Relaxed point defects in Ag3InGa2Se6 (I-4)

Each is one defect in a periodic cell, named by the atoms that it adds and removes. Nearby atoms may have rearranged, and its site needn't be the most stable one. Unless it was free, the lattice is the bulk crystal's, which may come from another functional.

Zn in place of one Ga atom (Ag24Ga15In8Se48Zn, charge -1), relaxed in r2SCAN+rVV10:
96
Lattice="0 12.0545 0 12.0545 0 0 3.0136 3.0136 -16.8429" pbc="T T T"
Ag 9.023 3.033 -16.801
Ag 3.022 9.036 -16.798
Se 7.54 4.706 -15.491
Se 13.562 4.709 -15.496
Se 10.551 7.344 -15.498
Se 4.507 7.359 -15.493
Se 7.53 10.725 -15.492
Se 13.559 10.737 -15.5
Se 4.527 13.382 -15.49
Se 10.545 13.379 -15.504
Ga 9.036 5.983 -14.173
Ga 3.018 6.075 -14.174
Ga 3.015 12.058 -14.155
Ga 9.038 12.051 -14.156
Ag 6.061 3.024 -14.13
Ag 12.051 3.019 -14.131
Ag 6.009 9.02 -14.132
Ag 12.063 9.03 -14.132
Se 4.38 4.594 -12.813
Se 10.438 4.595 -12.769
Se 7.674 7.452 -12.802
Se 13.669 7.455 -12.766
Se 4.391 10.625 -12.784
Se 10.425 10.616 -12.796
Se 7.664 13.474 -12.774
Se 13.683 13.488 -12.79
In 3.017 3.026 -11.279
In 9.045 3.015 -11.268
Ag 6.02 6.019 -11.346
Ag 12.053 6.022 -11.291
In 3.01 9.038 -11.27
In 9.037 9.031 -11.279
Ag 6.018 12.048 -11.304
Ag 12.049 12.05 -11.317
Se 7.435 4.427 -9.794
Se 13.475 4.419 -9.777
Se 4.619 7.625 -9.796
Se 10.632 7.632 -9.782
Se 7.448 10.449 -9.791
Se 13.467 10.453 -9.786
Se 4.607 13.664 -9.788
Se 10.642 13.656 -9.781
Ga 6.023 3.018 -8.433
Ga 12.061 3.008 -8.425
Ag 3.02 6.031 -8.401
Ag 9.031 6.025 -8.404
Ga 6.031 9.036 -8.441
Ga 12.048 9.042 -8.435
Ag 3.003 12.065 -8.404
Ag 9.034 12.059 -8.401
Se 7.43 1.613 -7.064
Se 4.617 4.419 -7.057
Se 10.653 4.425 -7.07
Se 1.405 7.637 -7.075
Se 7.44 7.643 -7.064
Se 10.643 10.449 -7.068
Se 4.626 10.455 -7.087
Se 1.414 1.616 -7.047
In 6.03 6.034 -5.588
In 12.069 6.024 -5.584
In 12.056 12.05 -5.585
In 6.018 12.058 -5.586
Ag 3.019 3.02 -5.476
Ag 9.047 3.02 -5.518
Ag 9.047 9.047 -5.502
Ag 3.02 9.05 -5.538
Se 10.478 1.385 -4.072
Se 7.611 4.653 -4.071
Se 4.462 7.439 -4.088
Se 10.496 7.418 -4.062
Se 1.571 10.65 -4.083
Se 7.596 10.674 -4.059
Se 4.455 1.369 -4.049
Se 1.58 4.666 -4.044
Ag 6.019 3.035 -2.68
Ag 12.069 2.999 -2.676
Ga 3.071 6.031 -2.695
Ga 9.054 6.03 -2.711
Ag 6.027 9.038 -2.67
Ag 12.066 9.044 -2.665
Ga 2.969 12.059 -2.698
Ga 9.042 12.063 -2.709
Se 1.683 1.483 -1.367
Se 7.71 1.499 -1.359
Se 4.351 4.55 -1.363
Se 10.373 4.532 -1.357
Se 1.7 7.52 -1.352
Se 7.725 7.522 -1.35
Se 4.333 10.562 -1.355
Se 10.364 10.565 -1.348
Ag 0.022 0.015 -0.002
Zn 3.01 3.02 -0.022
Ga 9.043 3.012 -0.012
Ag 6.019 6.018 -0.004
Ga 3.015 9.041 -0.013
Ga 9.041 9.045 -0.011

Zn in place of one Ga atom (Ag24Ga15In8Se48Zn, charge +1), relaxed in r2SCAN+rVV10:
96
Lattice="0 12.0545 0 12.0545 0 0 3.0136 3.0136 -16.8429" pbc="T T T"
Ag 8.979 3.025 -16.733
Ag 9.122 9.001 -16.72
Se 13.459 4.559 -15.656
Se 4.624 7.468 -15.645
Se 7.498 4.808 -15.498
Se 10.608 7.239 -15.473
Se 7.562 10.737 -15.498
Se 13.581 10.733 -15.514
Se 4.512 13.369 -15.507
Se 10.526 13.36 -15.484
Zn 3.023 5.999 -14.812
Ag 6.432 2.735 -14.501
Ag 11.679 9.313 -14.483
Ag 11.993 3.008 -14.118
Ga 9.041 6.02 -14.101
Ag 6.082 9.049 -14.13
Ga 9.039 12.044 -14.107
Ga 3.014 12.05 -14.117
Se 10.413 4.579 -12.756
Se 7.67 7.476 -12.77
Se 4.359 10.538 -12.808
Se 13.724 13.568 -12.811
Se 10.436 10.674 -12.692
Se 7.652 13.429 -12.696
Se 14.157 6.885 -12.562
Se 3.896 5.195 -12.543
Ag 12.017 6.019 -11.26
Ag 6.06 6.064 -11.261
Ag 5.916 11.988 -11.3
Ag 12.146 12.145 -11.295
In 9.047 3 -11.22
In 2.897 3.095 -11.157
In 3.101 8.971 -11.161
In 9.029 9.052 -11.222
Se 7.427 4.429 -9.793
Se 10.639 7.63 -9.777
Se 13.464 10.4 -9.837
Se 7.425 10.479 -9.777
Se 10.641 13.637 -9.754
Se 4.597 13.723 -9.839
Se 13.377 4.448 -9.641
Se 4.671 7.609 -9.649
Ag 2.998 12.068 -8.49
Ga 6.011 3.032 -8.418
Ag 9.042 6.011 -8.397
Ga 12.06 9.032 -8.411
Ga 6.071 9.079 -8.362
Ag 9.034 12.043 -8.384
Ga 11.997 2.977 -8.333
Ag 3.003 6.023 -8.317
Se 1.41 1.566 -7.057
Se 7.429 1.616 -7.085
Se 10.651 10.446 -7.069
Se 4.602 10.494 -7.092
Se 4.614 4.406 -7.03
Se 10.598 4.409 -7.004
Se 1.401 7.65 -7.027
Se 7.483 7.652 -7.045
In 6.039 6.046 -5.608
In 12.045 6.024 -5.572
In 12.053 12.034 -5.568
In 6.019 12.072 -5.605
Ag 2.96 3.018 -5.508
Ag 9.019 2.952 -5.47
Ag 9.091 9.035 -5.487
Ag 3.033 9.081 -5.525
Se 4.438 1.391 -4.095
Se 7.614 4.666 -4.092
Se 4.474 7.447 -4.097
Se 7.586 10.656 -4.109
Se 10.487 1.364 -4.032
Se 1.579 4.661 -4.043
Se 10.507 7.419 -4.027
Se 1.579 10.663 -4.049
Ag 6.035 3.019 -2.781
Ag 12.067 3.016 -2.676
Ga 9.033 6.039 -2.722
Ga 3.059 6.053 -2.741
Ag 6.046 9.046 -2.691
Ag 12.077 9.054 -2.659
Ga 9.001 12.03 -2.737
Ga 3.036 12.052 -2.73
Se 7.613 1.443 -1.413
Se 1.734 1.511 -1.374
Se 10.327 4.507 -1.375
Se 4.444 4.587 -1.411
Se 1.727 7.534 -1.373
Se 10.333 10.537 -1.381
Se 4.361 10.565 -1.354
Se 7.698 7.511 -1.341
Ga 9.006 2.916 -0.129
Ga 3.054 3.106 -0.133
Ag 12.021 6.044 -0.08
Ag 0.047 12.016 -0.087
Ga 3.036 9.037 -0.027
Ga 9.024 9.044 -0.024

One interstitial S atom (Ag24Ga16In8SSe48, charge -2), loosely relaxed in r2SCAN+rVV10:
97
Lattice="0 12.0545 0 12.0545 0 0 3.0136 3.0136 -16.8429" pbc="T T T"
Ag 3.034 8.799 -16.786
Ga 6.052 12.058 -16.794
Ag 9.153 8.886 -16.733
Ga 11.686 11.682 -16.267
Se 14.062 11.13 -16.02
Se 13.696 4.585 -15.635
Se 7.607 4.743 -15.596
Se 7.645 10.797 -15.519
Se 4.674 13.534 -15.452
Se 10.73 7.24 -15.416
Se 4.606 7.299 -15.395
Se 10.461 13.583 -15.4
Ag 13.214 9.142 -14.529
S 10.954 10.362 -14.524
Ga 3.017 5.925 -14.179
Ga 9.115 5.999 -14.179
Ag 6.118 9.168 -14.184
Ga 3.138 12.171 -14.155
Ag 12.202 3.053 -14.098
Ag 6.097 3.268 -14.111
Ga 9.211 11.999 -13.965
Se 10.385 4.515 -12.782
Se 13.73 7.376 -12.79
Se 7.703 7.487 -12.85
Se 4.455 10.651 -12.784
Se 7.536 13.625 -12.844
Se 4.337 4.565 -12.71
Se 13.638 13.344 -12.734
Ag 12.249 10.977 -12.422
Se 9.76 11.373 -11.641
Ag 11.96 6.01 -11.362
Ag 6.067 6.058 -11.371
In 3.067 9.027 -11.29
Ag 6.105 12.117 -11.271
In 8.984 2.943 -11.216
In 2.915 2.954 -11.234
In 8.941 9.028 -11.179
Se 13.361 10.454 -10.003
Se 7.422 4.466 -9.763
Se 13.476 4.522 -9.79
Se 4.574 7.568 -9.771
Se 10.591 7.583 -9.773
Se 4.567 13.662 -9.759
Se 10.805 13.777 -9.823
Se 7.247 10.367 -9.647
Ag 9.116 12.088 -8.632
Ga 12.029 9.059 -8.517
Ag 2.849 12.023 -8.526
Ga 5.992 3.049 -8.44
Ga 12.017 3.168 -8.408
Ag 3.006 6.021 -8.335
Ag 8.965 6.069 -8.31
Ga 5.837 9.035 -8.325
Se 7.419 1.564 -7.181
Se 1.381 1.663 -7.105
Se 1.375 7.682 -7.089
Se 10.619 10.464 -7.137
Se 4.596 4.404 -7.004
Se 10.621 4.505 -6.97
Se 7.348 7.687 -6.991
Se 4.409 10.478 -7.022
In 5.973 12.065 -5.671
In 12.024 12.087 -5.658
Ag 8.952 2.954 -5.582
In 6.006 6.028 -5.551
Ag 2.947 2.974 -5.475
In 12.023 6.136 -5.526
Ag 9.138 8.98 -5.497
Ag 2.936 8.983 -5.413
Se 7.631 10.731 -4.212
Se 4.486 1.415 -4.058
Se 10.496 1.441 -4.112
Se 1.598 4.724 -4.069
Se 7.661 4.688 -4.09
Se 1.525 10.725 -4.07
Se 4.495 7.458 -4.009
Se 10.569 7.514 -3.894
Ga 9.064 12.081 -2.764
Ag 12.103 3.053 -2.715
Ag 6.018 3.152 -2.713
Ga 3.024 6.1 -2.678
Ga 9.047 6.089 -2.663
Ag 6.15 9.171 -2.723
Ga 3.017 12.083 -2.737
Ag 12.07 9.363 -2.384
Se 7.669 1.529 -1.469
Se 1.673 1.49 -1.353
Se 10.328 4.48 -1.37
Se 4.309 10.535 -1.417
Se 4.322 4.577 -1.324
Se 1.673 7.537 -1.312
Se 7.633 7.51 -1.345
Se 10.033 10.532 -1.3
Ag 12.06 11.732 -0.258
Ag 6.02 12.038 -0.119
Ga 9.034 2.879 -0.024
Ga 3.017 3.014 -0.031

One interstitial S atom (Ag24Ga16In8SSe48), loosely relaxed in r2SCAN+rVV10:
97
Lattice="0 12.0545 0 12.0545 0 0 3.0136 3.0136 -16.8429" pbc="T T T"
Ag 9.027 3.027 -16.823
Ga 6.075 6.008 -16.839
Ga 12.08 6.036 -16.828
Ag 9.091 8.977 -16.815
Se 4.513 7.328 -15.563
Se 7.6 10.74 -15.572
Se 4.558 13.408 -15.628
Se 7.556 4.695 -15.451
Se 13.569 4.713 -15.472
Se 13.563 10.72 -15.475
Se 10.548 13.363 -15.536
Se 10.594 7.345 -15.447
Ag 6.192 8.892 -14.317
Ga 3.105 12.062 -14.253
Ag 11.881 3.097 -14.182
Ga 9.056 12.039 -14.169
Ag 5.983 2.982 -14.14
Ga 3.052 6.023 -14.14
Ga 9.077 6.011 -14.109
Ag 12.092 9.017 -14.029
Se 4.632 10.635 -13.062
Se 13.84 13.698 -13.076
Se 4.481 4.644 -12.768
Se 7.751 7.507 -12.775
Se 10.44 10.66 -12.77
Se 7.697 13.512 -12.834
Se 10.474 4.667 -12.677
Se 13.8 7.481 -12.739
Ag 12.023 12.488 -11.701
In 3.266 9.181 -11.426
Ag 6.045 12.076 -11.385
In 3.069 3.026 -11.304
In 9.072 2.998 -11.265
Ag 6.03 6.204 -11.316
Ag 12.082 6.236 -11.154
In 9.167 9.021 -11.163
Se 1.869 11.062 -10.267
S 12.376 9.421 -10.231
Se 7.31 4.339 -9.901
Se 13.433 4.359 -9.845
Se 7.407 10.42 -9.831
Se 4.57 13.574 -9.808
Se 10.629 13.582 -9.784
Se 4.54 7.659 -9.743
Se 10.258 7.274 -9.555
Ga 5.981 2.94 -8.468
Ga 12.065 2.939 -8.45
Ag 2.89 6 -8.442
Ga 6.048 9.004 -8.427
Ag 9.006 11.969 -8.431
Ag 8.712 5.626 -8.167
Ga 11.707 8.736 -8.222
Ag 3.114 12.054 -8.17
Se 7.429 1.579 -7.1
Se 4.589 4.412 -7.141
Se 1.396 1.58 -7.014
Se 10.685 4.328 -7.03
Se 1.362 7.596 -6.995
Se 7.418 7.604 -7.007
Se 4.656 10.361 -6.983
Se 10.548 10.41 -6.968
In 5.988 5.968 -5.597
In 6.047 12.045 -5.585
In 12.042 12.009 -5.564
Ag 8.977 3.002 -5.516
Ag 3.024 3.057 -5.535
In 12.071 5.93 -5.528
Ag 2.968 9.029 -5.447
Ag 8.956 9.016 -5.39
Se 4.441 1.383 -4.104
Se 10.446 1.363 -4.082
Se 4.422 7.353 -4.07
Se 10.473 7.356 -4.07
Se 1.566 4.563 -3.984
Se 7.562 4.612 -4.043
Se 1.541 10.651 -4.009
Se 7.548 10.679 -3.983
Ag 6.029 2.924 -2.672
Ga 3.021 5.975 -2.68
Ga 9.04 5.984 -2.712
Ag 6.026 8.918 -2.688
Ag 12.044 8.944 -2.664
Ga 3.04 12.042 -2.728
Ga 9.05 12.04 -2.685
Ag 12.027 2.893 -2.645
Se 10.382 4.504 -1.363
Se 10.392 10.532 -1.361
Se 4.4 10.551 -1.41
Se 1.748 1.474 -1.341
Se 7.747 1.488 -1.315
Se 4.383 4.498 -1.345
Se 1.727 7.499 -1.335
Se 7.748 7.488 -1.34
Ga 3.077 9.053 -0.059
Ag 12.02 0.054 -0.022
Ag 12.027 6.044 -0.001
Ga 9.067 9.028 -0.011

One interstitial S atom (Ag24Ga16In8SSe48, charge -1, atomic moments summing to 0.7 μB), loosely relaxed in r2SCAN+rVV10:
97
Lattice="0 12.0545 0 12.0545 0 0 3.0136 3.0136 -16.8429" pbc="T T T"
Ga 5.974 12.064 -16.783
Ga 11.957 12.118 -16.788
Ag 9.053 14.897 -16.776
Ag 15.003 8.797 -16.749
Ag 9.019 8.992 -16.596
Se 13.823 10.961 -15.76
Se 7.616 4.747 -15.592
Se 13.609 4.643 -15.52
Se 10.668 7.248 -15.468
Se 4.577 7.315 -15.389
Se 7.539 10.858 -15.435
Se 4.566 13.503 -15.441
Se 10.554 13.377 -15.294
Ag 12.857 9.092 -14.337
Ag 6.041 3.262 -14.187
Ga 3.026 5.956 -14.118
Ga 9.038 6.05 -14.121
Ag 6.148 9.082 -14.109
Ga 3.076 12.163 -14.101
Ag 12.148 3.049 -14.017
Se 10.386 9.797 -13.808
Ga 9.089 12.029 -13.823
Se 10.361 4.555 -12.771
Se 4.428 10.638 -12.795
Se 7.499 13.678 -12.826
Se 4.298 4.502 -12.708
Se 7.618 7.406 -12.712
Se 13.731 7.358 -12.701
Se 13.59 13.335 -12.674
Ag 12.149 11.03 -12.161
S 9.799 11.637 -11.572
In 9.107 9.175 -11.418
Ag 5.96 5.954 -11.292
Ag 11.939 5.992 -11.284
In 3.056 9.056 -11.25
Ag 6.076 12.11 -11.275
In 2.871 2.947 -11.167
In 8.994 2.977 -11.181
Se 13.421 10.49 -9.882
Se 10.82 1.767 -9.784
Se 4.577 7.6 -9.754
Se 10.591 7.703 -9.832
Se 7.337 10.368 -9.762
Se 7.43 4.465 -9.708
Se 13.468 4.532 -9.717
Se 4.584 13.672 -9.748
Ag 9.056 12.144 -8.718
Ga 12.024 9.084 -8.477
Ga 5.997 3.045 -8.396
Ag 9.008 6.156 -8.378
Ga 5.923 9.061 -8.389
Ag 2.885 12.119 -8.426
Ga 12.007 3.189 -8.324
Ag 3.009 6.072 -8.302
Se 10.595 10.528 -7.159
Se 7.436 1.57 -7.129
Se 4.485 10.485 -7.058
Se 1.369 1.7 -7.009
Se 4.587 4.417 -6.991
Se 10.579 4.557 -6.959
Se 1.361 7.71 -7.046
Se 7.36 7.692 -7.002
In 5.983 6.059 -5.551
Ag 9.117 9.063 -5.556
In 5.986 12.061 -5.642
In 12.003 12.083 -5.627
Ag 8.946 3.014 -5.534
In 12.024 6.138 -5.512
Ag 2.991 3.007 -5.413
Ag 2.962 9.067 -5.437
Se 10.443 1.422 -4.081
Se 7.573 10.664 -4.129
Se 4.488 1.393 -4.025
Se 1.573 4.725 -4.035
Se 7.577 4.688 -4.035
Se 4.448 7.474 -4.006
Se 10.464 7.498 -3.95
Se 1.501 10.722 -4.036
Ga 8.98 12.077 -2.774
Ag 12.074 3.03 -2.723
Ga 3.01 6.094 -2.656
Ga 8.999 6.076 -2.657
Ga 3.005 12.075 -2.711
Ag 6.022 3.074 -2.63
Ag 6.081 9.084 -2.625
Ag 12.096 9.1 -2.541
Se 7.632 1.427 -1.357
Se 1.679 1.522 -1.353
Se 10.304 4.469 -1.384
Se 4.278 10.538 -1.351
Se 10.247 10.59 -1.373
Se 4.338 4.594 -1.3
Se 1.639 7.481 -1.243
Se 7.656 7.504 -1.235
Ag 12.05 11.973 -0.063
Ga 9.027 2.884 -0.041
Ga 3.016 3.032 -0.01

One interstitial O atom (Ag24Ga16In8OSe48, charge -2), loosely relaxed in r2SCAN+rVV10:
97
Lattice="0 12.0545 0 12.0545 0 0 3.0136 3.0136 -16.8429" pbc="T T T"
Ga 5.974 12.082 -16.836
Ga 11.654 11.731 -16.537
Se 13.591 4.704 -15.568
Se 10.528 7.34 -15.513
Se 4.516 7.372 -15.501
O 10.524 10.62 -15.497
Se 7.408 10.72 -15.532
Se 13.655 10.707 -15.493
Se 4.5 13.47 -15.514
Se 10.544 13.635 -15.478
Se 7.461 4.695 -15.444
Ga 9.4 11.746 -14.456
Ga 2.994 6.035 -14.182
Ga 9.034 6.028 -14.181
Ga 3.025 12.084 -14.198
Ag 12.041 3.199 -14.06
Ag 5.922 9.117 -14.083
Ag 6.074 2.912 -13.983
Ag 11.848 9.224 -14.042
Se 13.648 7.55 -12.92
Se 7.81 13.366 -12.925
Se 4.397 4.615 -12.806
Se 7.656 7.52 -12.843
Se 13.675 13.544 -12.849
Se 10.378 4.691 -12.688
Se 4.391 10.739 -12.706
Se 10.406 10.745 -12.431
In 8.987 2.929 -11.367
Ag 6.085 6.04 -11.359
In 3.02 3.012 -11.306
Ag 12.169 6.121 -11.333
In 3.002 9.04 -11.331
Ag 6.196 12.163 -11.34
In 9.026 8.999 -11.21
Ag 12.26 12.151 -11.181
Se 7.443 4.391 -9.832
Se 13.469 4.416 -9.817
Se 4.603 7.616 -9.841
Se 7.394 10.419 -9.76
Se 4.612 13.638 -9.828
Se 10.624 13.675 -9.791
Se 10.628 7.562 -9.738
Se 13.517 10.396 -9.733
Ga 6.009 3.01 -8.48
Ga 12.031 3.022 -8.46
Ag 3.021 6.022 -8.445
Ag 8.996 5.962 -8.377
Ga 5.972 9.025 -8.433
Ga 12.038 9.009 -8.43
Ag 9.047 12.03 -8.439
Ag 3.029 12.082 -8.387
Se 1.4 1.627 -7.081
Se 7.426 1.604 -7.123
Se 4.609 4.406 -7.097
Se 10.665 4.411 -7.051
Se 1.439 7.629 -7.08
Se 7.412 7.629 -7.079
Se 10.646 10.438 -7.069
Se 4.593 10.441 -7.039
In 6.035 5.992 -5.611
In 12.113 6.008 -5.604
In 6.036 12.072 -5.612
In 12.054 12.063 -5.605
Ag 9.076 2.93 -5.548
Ag 3.012 3.02 -5.509
Ag 9.036 9.016 -5.508
Ag 2.98 9.065 -5.476
Se 4.453 1.383 -4.068
Se 7.608 4.568 -4.139
Se 4.412 7.351 -4.119
Se 10.522 7.377 -4.119
Se 7.605 10.698 -4.109
Se 10.492 1.353 -4.043
Se 1.566 4.608 -4.026
Se 1.536 10.679 -4.046
Ga 9.03 6.003 -2.799
Ag 5.864 9.151 -2.839
Ag 5.955 3.087 -2.666
Ga 2.999 6.025 -2.678
Ga 9.078 11.989 -2.654
Ga 2.993 12.071 -2.708
Ag 11.991 3.027 -2.624
Ag 11.893 9.155 -2.649
Se 7.687 7.605 -1.703
Se 1.657 7.613 -1.452
Se 7.716 1.539 -1.437
Se 1.668 1.504 -1.344
Se 4.34 4.593 -1.273
Se 10.323 4.58 -1.331
Se 4.311 10.599 -1.336
Se 10.172 10.443 -1.242
Ag 6.162 6.182 -0.093
Ag 11.951 11.958 -0.134
Ag 5.991 0.127 -0.021
Ga 3.007 3.022 0.001
Ga 9.002 3.011 -0.01
Ag 0.074 6.063 -0.034

One interstitial O atom (Ag24Ga16In8OSe48), loosely relaxed in r2SCAN+rVV10:
97
Lattice="0 12.0545 0 12.0545 0 0 3.0136 3.0136 -16.8429" pbc="T T T"
Ag 3.064 3.026 -16.8
Ag 3.144 8.983 -16.818
Ga 5.871 5.898 -16.614
Se 13.611 10.711 -15.564
Se 7.548 4.626 -15.475
Se 13.528 4.675 -15.492
Se 10.518 7.352 -15.524
Se 7.545 10.692 -15.516
Se 4.548 13.355 -15.489
Se 10.564 13.36 -15.509
Se 4.394 7.271 -15.296
Ga 9.024 6.017 -14.161
Ag 12.089 9.047 -14.192
Ga 3.011 12.035 -14.164
Ga 9.044 12.026 -14.174
Ag 5.991 3.004 -14.062
Ag 12.047 2.992 -14.116
Ag 6.022 9.03 -14.129
Ga 2.872 5.981 -14.021
Se 10.418 4.586 -12.805
Se 7.652 7.447 -12.8
Se 4.374 10.594 -12.796
Se 10.442 10.597 -12.826
Se 7.671 13.456 -12.799
Se 13.683 13.464 -12.797
Se 4.337 4.557 -12.732
Se 13.563 7.445 -12.699
In 9.052 2.99 -11.284
Ag 6.007 6.026 -11.33
In 2.989 9.02 -11.261
In 9.053 9.032 -11.295
Ag 5.988 12.066 -11.339
Ag 12.03 12.05 -11.324
In 3.003 2.947 -11.22
Ag 11.964 5.971 -11.213
Se 7.433 4.405 -9.835
Se 13.464 4.39 -9.771
Se 4.61 7.623 -9.792
Se 13.443 10.448 -9.799
Se 7.444 10.46 -9.846
Se 10.636 13.641 -9.779
Se 10.581 7.627 -9.749
Se 4.612 13.616 -9.742
Ga 6.069 9.028 -8.481
Ga 6.054 2.997 -8.444
Ga 12.055 2.985 -8.417
Ag 9.063 5.891 -8.398
Ag 3.05 5.965 -8.415
Ga 12.035 9.031 -8.446
Ag 2.985 11.99 -8.378
Ag 9.033 12.006 -8.409
Se 1.439 1.604 -7.06
Se 7.496 1.633 -7.071
Se 4.67 4.412 -7.061
Se 1.424 7.615 -7.135
Se 7.528 7.644 -7.143
Se 4.702 10.466 -7.112
Se 10.667 10.453 -7.052
Se 10.67 4.374 -7.009
In 6.084 6.091 -5.671
Ag 2.835 9.275 -5.695
In 12.113 6.017 -5.612
In 6.082 12.068 -5.619
In 12.053 12.089 -5.587
Ag 2.996 3.083 -5.526
Ag 9.04 9.061 -5.505
Ag 8.958 3.089 -5.426
Se 4.455 7.641 -4.365
Se 4.396 1.334 -4.143
Se 10.504 1.456 -4.065
Se 10.508 7.398 -4.112
Se 7.633 10.708 -4.053
Se 1.643 4.713 -4.03
Se 7.511 4.709 -3.994
Se 1.494 10.678 -4.006
Ga 3.197 6.214 -2.93
Ag 6 9.033 -2.767
Ag 6.005 2.799 -2.725
Ag 12.087 3.084 -2.66
Ga 9.073 6.048 -2.727
Ga 3.015 12.027 -2.706
Ga 9.111 12.075 -2.724
Ag 12.061 8.925 -2.62
Se 4.715 4.823 -1.664
Se 1.695 1.503 -1.362
Se 1.8 7.466 -1.387
Se 7.805 7.654 -1.44
Se 4.361 10.547 -1.362
Se 10.45 10.593 -1.361
Se 7.764 1.48 -1.35
Se 10.373 4.569 -1.328
O 3.404 4.497 -0.496
Ga 9.047 3.031 -0.002
Ag 6.219 6.198 -0.016
Ga 3.034 9.026 -0.022
Ga 9.112 9.094 -0.022
Ag 6.067 12.034 -0.014

One interstitial O atom (Ag24Ga16In8OSe48, charge +2), loosely relaxed in r2SCAN+rVV10:
97
Lattice="0 12.0545 0 12.0545 0 0 3.0136 3.0136 -16.8429" pbc="T T T"
Ag 3.056 3.042 -16.771
Ga 6.027 12.076 -16.821
Ga 12.119 12.161 -16.828
Ag 14.944 9.109 -16.742
Ag 9.294 9.3 -16.651
Se 7.491 4.866 -15.686
Se 13.561 4.693 -15.458
Se 10.593 7.342 -15.526
Se 4.446 7.422 -15.487
Se 7.529 10.74 -15.456
Se 10.528 13.437 -15.516
Se 13.515 10.798 -15.406
Se 4.562 13.418 -15.449
Ag 6.124 3.162 -14.206
Ga 8.972 6.078 -14.198
Ag 12.046 3.005 -14.079
Ga 2.999 6.038 -14.122
Ag 12.021 9.031 -14.115
Ag 5.996 9.051 -14.09
Ga 3.037 12.098 -14.108
Ga 9.049 12.103 -14.13
Se 10.372 4.635 -12.853
Se 4.404 4.604 -12.798
Se 7.64 7.489 -12.79
Se 13.653 7.475 -12.782
Se 4.403 10.649 -12.752
Se 10.417 10.647 -12.771
Se 13.685 13.511 -12.756
Se 7.635 13.553 -12.823
In 9.029 3.056 -11.276
Ag 6.037 6.023 -11.311
Ag 12.034 5.997 -11.335
In 3.006 9.054 -11.254
Ag 6.081 12.087 -11.309
Ag 12.073 12.057 -11.292
In 3.023 3.04 -11.241
In 9.04 9.048 -11.244
Se 7.428 4.434 -9.771
Se 13.446 4.44 -9.786
Se 4.595 7.607 -9.798
Se 10.633 7.598 -9.79
Se 7.418 10.441 -9.766
Se 13.46 10.451 -9.769
Se 4.608 13.638 -9.785
Se 10.616 13.66 -9.816
Ga 12.035 2.997 -8.452
Ga 6.022 2.993 -8.438
Ag 3.002 6.017 -8.393
Ag 9.005 6.06 -8.384
Ga 5.997 9.009 -8.424
Ga 12.056 9.007 -8.438
Ag 3.04 12.017 -8.386
Ag 9.042 12.051 -8.425
Se 1.423 1.611 -7.097
Se 7.443 1.598 -7.066
Se 4.603 4.401 -7.072
Se 10.626 4.425 -7.092
Se 10.638 10.434 -7.1
Se 7.39 7.615 -7.011
Se 1.441 7.65 -7.044
Se 4.592 10.393 -7.022
In 12.101 12.01 -5.654
In 5.962 5.996 -5.564
In 12.07 6.013 -5.637
In 6.05 12.013 -5.609
Ag 3.004 3.022 -5.528
Ag 9.056 3.024 -5.533
Ag 9.045 9.059 -5.54
Ag 3.124 8.915 -5.405
Se 10.447 1.297 -4.165
Se 4.448 1.374 -4.095
Se 1.492 4.56 -4.054
Se 7.651 4.658 -4.069
Se 10.497 7.408 -4.116
Se 1.612 10.639 -4.102
Se 7.573 10.608 -4.033
Se 4.401 7.231 -3.891
Ag 6.281 2.748 -2.909
Ag 11.914 2.93 -2.765
Ga 9.103 6.054 -2.703
Ag 5.963 8.98 -2.674
Ag 12.099 8.987 -2.748
Ga 9.113 11.949 -2.74
Ga 3.01 12.036 -2.728
Ga 2.806 5.92 -2.595
Se 1.624 1.497 -1.435
Se 10.404 4.534 -1.356
Se 5.29 4.555 -1.396
Se 7.827 7.634 -1.378
Se 10.5 10.553 -1.353
Se 7.83 1.386 -1.34
O 3.441 4.505 -1.339
Se 1.643 7.518 -1.252
Se 4.332 10.557 -1.349
Ga 2.8 3.098 -0.105
Ag 5.986 0.042 0.001
Ga 9.105 2.98 -0.043
